Tetragonal Rb2AgNbO4 from first principles

This crystal was built from Rb2KNbO4 (I-42m; itself a constructed crystal) by replacing K by Ag.

We optimised the atoms and lattice with plane-wave PBEsol in GPAW, keeping the symmetry. For comparison we relaxed it with the hybrid HSE06 (VASP), the machine-learned potential SevenNet-0+D3(BJ) and r2SCAN (VASP).

Computing times, on virtual CPUs of a shared Intel Xeon server
Method | k-points | One run
PBEsol (GPAW) | 7×7×7 | 5.4 min on 2 CPUs
r2SCAN (VASP) | 7×7×7 | not given
HSE06 (VASP) | 3×3×3 | not given
SevenNet-0+D3(BJ) | n/a | under 1 s on 1 CPU
One run is the wall time to compute the 8-atom cell from scratch, at fixed geometry with those k-points, plus any analysis of its bands, orbitals and charges, which differs between methods. Semilocal runs correct the energies, forces and stresses of HSE06 (VASP) for a coarse k-mesh, and a single run's time leaves them out.

A machine-learned potential finds that this structure, once disturbed, distorts and gains at least 84 meV per atom. The HSE06 k-mesh is coarse, which can put its gap about 0.05 eV off.

data_Rb2AgNbO4
_symmetry_space_group_name_H-M 'I-42m'
_symmetry_Int_Tables_number 121
_cell_length_a 5.122
_cell_length_b 5.122
_cell_length_c 12.191
_cell_angle_alpha 90
_cell_angle_beta 90
_cell_angle_gamma 90
loop_
_atom_site_label
_atom_site_fract_x
_atom_site_fract_y
_atom_site_fract_z
O1 0.2919 0.2919 0.0878
Ag1 0 0 0
Rb1 0 0.5 0.25
Nb1 0 0 0.5

Rb has 4 O at 2.70 Å; Nb has 4 O at 1.85 Å; Ag has 4 O at 2.37 Å.

Band gap (eV): PBEsol gives 1.65, HSE06 gives 3.31, r2SCAN gives 2.11
Formation energy (eV/atom): PBEsol gives −1.790, HSE06 gives −1.872, SevenNet-0+D3(BJ) gives −1.769, r2SCAN gives −1.977
Volume per atom (Å³): PBEsol gives 19.99, HSE06 gives 21.00, SevenNet-0+D3(BJ) gives 21.02, r2SCAN gives 20.58
Harmonic-mean electron mass (m_e): PBEsol gives 0.585, HSE06 gives 0.593
Harmonic-mean hole mass (m_e): PBEsol gives 1.91, HSE06 gives 2.03
Highest TO phonon at Γ (cm⁻¹): PBEsol gives 774, SevenNet-0+D3(BJ) gives 773, r2SCAN gives 803

In PBEsol the gap is indirect; the valence edge is mainly Ag d and O p.

At 0 K, PBEsol finds a vibration that is very soft or unstable.